Relaxed surfaces of LiB3O5 (Pna21)

Miller indices refer to the conventional cell with roughly a = 8.4 Å, b = 7.4 Å, c = 5.1 Å. A slab's termination, or an adsorbate's site, needn't be the most stable one. Unless it was free, the lattice is the bulk crystal's, which may come from another functional.

A (201) slab (48 B, 16 Li and 80 O atoms), relaxed in r2SCAN with the first 60 atoms held:
144
Lattice="7.3447 0 0 0 13.3411 0 0 0 26.9872" pbc="T T F"
B 0.425 2.392 11.178
O 1.513 3.401 11.21
B 3.248 9.063 11.178
O 2.16 10.071 11.21
B 1.846 0.33 11.253
O 2.194 5.658 11.274
B 1.826 7 11.253
O 1.479 12.328 11.274
B 1.21 4.695 11.519
B 2.462 11.365 11.519
Li 4.176 5.63 11.551
Li 6.841 12.301 11.551
O 3.011 0.764 11.796
O 0.662 7.435 11.796
O 0.024 5.078 12.028
O 3.648 11.748 12.028
Li 3.169 2.744 12.107
O 5.151 3.02 12.138
B 6.92 6.464 12.09
Li 0.504 9.415 12.107
O 5.866 9.69 12.138
B 4.097 13.135 12.09
O 7.321 2.161 12.546
O 3.696 8.831 12.546
B 6.134 2.578 13.028
B 4.883 9.249 13.028
O 4.603 0.061 13.436
O 6.414 6.731 13.436
O 4.334 5.517 13.551
O 6.683 12.187 13.551
O 2.742 3.766 13.894
O 0.931 10.436 13.894
B 5.498 5.956 14.09
B 5.519 12.627 14.09
O 5.832 2.608 14.358
B 3.248 5.026 14.438
O 5.185 9.279 14.358
B 0.425 11.696 14.438
O 2.194 1.62 14.535
B 1.826 2.963 14.514
O 2.16 6.034 14.47
O 1.479 8.291 14.535
B 1.846 9.634 14.514
O 1.513 12.705 14.47
B 1.21 0.657 14.779
Li 4.176 1.593 14.811
B 2.462 7.328 14.779
Li 6.841 8.263 14.811
O 0.662 3.398 15.057
O 3.011 10.068 15.057
O 0.024 1.041 15.289
O 3.648 7.711 15.289
B 6.92 2.427 15.35
Li 0.504 5.377 15.367
O 5.866 5.653 15.399
B 4.097 9.098 15.35
Li 3.169 12.048 15.367
O 5.151 12.324 15.399
O 3.696 4.794 15.807
O 7.321 11.465 15.807
O 6.377 6.289 7.131
O 4.64 12.959 7.131
O 2.409 0.517 7.742
O 0.696 4.796 7.701
O 1.263 7.188 7.742
O 2.976 11.467 7.701
O 5.18 4.318 7.828
O 5.837 10.988 7.828
O 1.576 2.698 7.858
B 5.443 5.656 7.865
B 0.235 6.169 7.94
O 2.096 9.368 7.858
B 5.574 12.326 7.865
B 3.437 12.84 7.94
B 2.676 1.843 7.966
B 1.773 4.07 8.012
B 0.997 8.513 7.966
B 1.899 10.74 8.012
Li 6.84 3.271 8.134
Li 4.177 9.941 8.134
O 3.881 2.364 8.302
O 7.136 9.034 8.302
O 2.924 4.603 8.475
O 0.748 11.273 8.475
B 4.102 3.75 8.67
B 6.915 10.421 8.67
Li 2.935 6.586 8.861
Li 0.737 13.256 8.861
O 4.901 6.406 8.967
O 6.116 13.077 8.967
O 7.236 6.233 9.392
O 3.781 12.903 9.392
B 5.994 6.492 9.837
B 5.023 13.163 9.837
O 4.464 3.817 10.115
O 6.553 10.488 10.115
O 6.676 2.848 10.275
O 4.341 9.518 10.275
O 0.939 1.131 10.639
O 2.734 7.801 10.639
B 5.47 3.209 10.784
B 5.547 9.879 10.784
O 5.772 6.658 11.174
O 5.245 13.329 11.174
B 4.886 5.181 16.268
B 6.131 11.852 16.268
O 6.432 2.682 16.723
O 4.585 9.353 16.723
O 4.362 1.445 16.95
O 6.655 8.115 16.95
O 0.91 6.319 17.294
O 2.763 12.989 17.294
B 5.58 1.834 17.405
B 5.437 8.505 17.405
O 5.215 5.163 17.577
O 5.802 11.834 17.577
B 3.405 0.866 17.939
Li 6.919 4.307 17.858
B 1.863 5.524 17.895
B 0.267 7.537 17.939
Li 4.098 10.977 17.858
B 1.809 12.194 17.895
O 1.574 4.162 18.048
O 2.098 10.832 18.048
Li 0.618 1.232 18.18
O 2.39 1.939 18.213
Li 3.054 7.903 18.18
O 1.282 8.61 18.213
O 3.038 6.028 18.306
O 0.634 12.698 18.306
B 2.642 3.283 18.414
B 1.031 9.953 18.414
O 6.098 1.325 18.586
O 4.919 7.996 18.586
B 4.21 5.189 18.705
B 6.807 11.859 18.705
O 3.777 3.807 18.921
O 7.24 10.477 18.921
O 4.033 0.358 19.138
O 6.984 7.029 19.138
B 5.379 0.26 19.221
B 5.638 6.931 19.221
O 4.942 5.881 19.745
O 6.075 12.552 19.745

A (100) slab (24 B, 8 Li and 40 O atoms), relaxed in r2SCAN:
72
Lattice="5.1894 0 0 0 7.3447 0 0 0 30.6647" pbc="T T F"
O 3.275 4.428 7.233
B 3.539 5.724 7.702
B 3.985 3.428 7.805
O 2.702 6.692 7.898
O 3.37 2.197 8.052
O 4.886 5.95 8.163
O 0.056 3.611 8.324
Li 4.221 0.438 8.431
B 0.307 4.899 8.782
B 2.529 2.377 9.137
O 1.561 1.446 9.448
Li 1.907 6.824 9.584
O 2.689 3.482 9.883
O 0.997 5.118 9.922
B 0.547 1.831 10.33
O 4.701 0.942 10.372
B 1.613 4.026 10.702
O 0.609 2.983 11.047
O 3.188 6.656 11.208
B 4.106 0.412 11.598
O 2.184 4.571 11.924
B 3.193 5.499 11.915
O 3.34 1.49 12.264
Li 4.422 3.151 12.522
O 5.167 7.317 12.501
O 4.266 5.138 12.723
B 5.154 6.131 13.142
B 2.537 1.194 13.323
O 1.634 2.178 13.734
Li 1.821 4.158 13.938
O 2.57 0.013 13.968
O 0.764 5.829 14.205
B 0.574 1.811 14.557
O 4.746 2.724 14.571
B 1.522 6.909 14.878
O 0.58 0.65 15.258
O 3.175 4.322 15.407
B 4.117 3.237 15.787
B 3.169 5.484 16.107
O 2.151 6.396 16.094
O 3.358 2.156 16.46
Li 4.416 0.486 16.727
O 5.164 3.685 16.697
O 4.229 5.851 16.931
B 5.132 4.867 17.342
B 2.559 2.459 17.522
O 1.671 1.465 17.942
Li 1.827 6.823 18.143
O 2.572 3.645 18.163
O 0.746 5.162 18.401
O 4.779 0.899 18.741
B 0.598 1.827 18.749
B 1.511 4.084 19.067
O 0.594 2.983 19.457
O 3.204 6.656 19.618
B 4.208 0.353 19.963
O 2.107 4.615 20.293
B 3.141 5.503 20.335
O 3.592 1.445 20.742
O 0.094 7.154 20.781
Li 4.502 3.152 21.081
O 4.155 5.119 21.217
B 5.123 6.05 21.527
B 2.902 1.226 21.883
Li 1.626 4.11 22.234
O 2.65 7.284 22.34
O 2.291 2.278 22.502
O 0.775 5.869 22.613
O 0.107 3.02 22.767
B 1.391 7.1 22.86
B 0.945 2.051 22.963
O 0.68 0.756 23.431

A (110) slab (24 B, 8 Li and 40 O atoms), relaxed in r2SCAN:
72
Lattice="5.1894 0 0 0 11.1448 0 0 0 25.4773" pbc="T T F"
O 2.037 2.314 7.348
Li 1.381 4.112 7.827
B 3.174 2.725 7.879
O 3.321 8.588 8.03
Li 1.889 0.656 8.133
O 4.234 1.84 8.187
O 3.295 4.065 8.238
O 1.602 6.955 8.406
O 4.882 5.718 8.744
B 2.544 7.809 8.869
B 3.9 9.509 8.851
B 5.186 2.226 9.092
B 4.239 4.525 9.223
B 0.649 6.48 9.295
O 3.131 10.606 9.26
O 0.141 3.539 9.441
O 5.146 9.307 9.393
O 0.795 1.264 9.682
O 2.718 8.025 10.209
O 2.618 2.59 10.549
O 3.542 4.775 10.54
O 0.715 6.751 10.648
B 3.272 10.932 10.592
B 0.09 9.6 10.734
B 1.592 1.62 10.859
B 2.659 3.855 11.009
B 1.689 7.706 11.179
O 2.333 0.415 11.333
O 4.397 10.526 11.284
O 0.97 8.99 11.548
Li 4.632 5.755 11.837
O 0.68 2.074 11.941
O 1.76 4.224 12.025
B 0.706 3.37 12.353
O 2.317 7.181 12.391
Li 4.405 0.921 12.631
Li 1.81 10.224 12.846
O 4.912 3.964 13.087
B 3.301 7.774 13.125
O 4.355 6.921 13.453
O 3.275 9.071 13.536
Li 2.037 5.39 13.641
O 3.565 2.155 13.93
O 4.928 10.73 14.145
O 1.803 0.619 14.193
B 4.284 3.439 14.298
B 0.065 7.29 14.468
B 4.187 9.525 14.618
B 2.685 1.545 14.743
O 3.31 4.394 14.829
B 0.677 0.213 14.885
O 0.947 6.37 14.937
O 0.024 8.555 14.928
O 0.124 3.12 15.268
O 3.389 9.88 15.796
O 2.736 7.606 16.036
O 2.551 1.838 16.084
O 0.537 0.539 16.218
B 3.244 4.665 16.182
B 1.644 6.62 16.254
B 2.591 8.919 16.386
B 1.305 1.636 16.626
B 5.139 3.336 16.608
O 2.288 5.427 16.733
O 4.197 4.19 17.071
O 0.7 7.079 17.239
O 1.639 9.305 17.291
Li 4.483 10.489 17.344
O 0.726 2.557 17.447
B 0.579 8.42 17.599
Li 3.975 7.033 17.65
O 4.632 8.831 18.13

A (210) slab (36 B, 12 Li and 60 O atoms), relaxed in r2SCAN with the first 44 atoms held:
108
Lattice="5.1894 0 0 0 16.9127 0 0 0 25.1757" pbc="T T F"
Li 4.49 11.313 10.418
O 0.82 8.174 10.545
B 1.585 6.903 10.577
O 3.415 3.875 10.67
O 0.82 0.28 10.865
O 3.415 12.893 10.991
B 4.179 14.164 10.958
Li 1.895 9.754 11.118
O 3.24 15.297 11.165
O 2.625 1.744 11.401
B 2.603 3.09 11.435
Li 4.49 5.172 11.739
O 2.223 6.74 11.883
O 1.7 11.574 11.928
B 1.585 0.899 11.977
O 0.03 14.098 11.979
B 2.603 12.633 12.056
O 1.7 3.738 12.283
O 3.24 8.881 12.329
B 3.237 15.963 12.346
B 3.237 7.525 12.356
O 4.818 10.677 12.395
O 0.645 1.653 12.846
B 0.642 3.009 12.819
B 0.642 11.483 12.829
O 2.223 16.77 12.781
O 4.295 6.795 12.893
B 0.008 14.813 13.12
B 4.179 9.635 13.199
O 2.625 13.348 13.197
O 4.295 15.873 13.247
O 4.818 3.793 13.292
Li 1.895 5.362 13.437
B 0.008 7.444 13.741
O 0.03 8.79 13.775
O 0.645 12.149 14.011
Li 4.49 0.78 14.058
B 1.585 13.282 14.217
O 0.82 14.553 14.185
O 3.415 10.254 14.31
O 0.82 6.659 14.505
O 3.415 2.359 14.631
B 4.179 3.631 14.598
Li 1.895 16.133 14.758
O 3.588 14.589 7.172
O 3.371 6.627 7.326
O 3.308 8.987 7.528
B 3.994 7.781 7.65
B 2.693 13.868 7.724
O 2.752 12.438 7.882
Li 4.681 15.732 8.027
O 1.652 5.258 8.213
Li 1.367 2.536 8.334
O 0.007 7.763 8.328
O 2.016 0.597 8.38
B 2.551 6.257 8.373
O 1.524 14.407 8.399
B 3.153 1.156 8.727
O 3.276 2.534 8.69
B 3.328 9.708 8.664
B 1.928 11.764 8.69
O 4.859 4.265 8.774
B 0.634 5.124 9.139
O 2.269 10.48 9.1
B 0.606 13.665 9.088
O 4.279 0.397 9.197
O 0.752 12.276 9.214
B 4.183 3.261 9.541
O 2.62 6.983 9.536
B 0.046 8.486 9.488
O 4.369 9.595 9.578
Li 2.011 16.055 9.628
O 4.798 14.34 9.67
B 0.009 1.017 10.05
O 0.072 2.381 10.071
O 0.649 5.796 10.343
O 3.243 4.738 14.833
O 2.667 8.153 15.105
B 2.604 9.516 15.126
Li 4.605 11.392 15.548
O 2.203 13.106 15.506
O 1.775 0.939 15.598
O 0.025 3.551 15.64
B 1.588 7.273 15.635
B 2.641 2.048 15.688
B 3.228 5.41 16.037
O 1.685 10.137 15.978
O 3.347 15.17 15.962
O 4.863 0.053 16.076
B 3.201 13.781 16.088
O 2.265 6.269 16.402
B 0.559 9.377 16.448
B 0.733 0.825 16.512
O 0.681 7.999 16.486
B 4.523 15.682 16.486
O 2.602 2.771 16.848
B 5.145 4.277 16.802
Li 3.962 7.997 16.842
O 4.61 9.936 16.796
O 4.119 13.04 16.777
O 4.247 5.276 16.963
Li 2.086 11.714 17.148
O 0.157 15.008 17.293
B 1.399 2.753 17.525
B 0.098 13.578 17.452
O 0.713 1.547 17.648
O 0.776 3.906 17.85
O 0.993 12.857 18.004
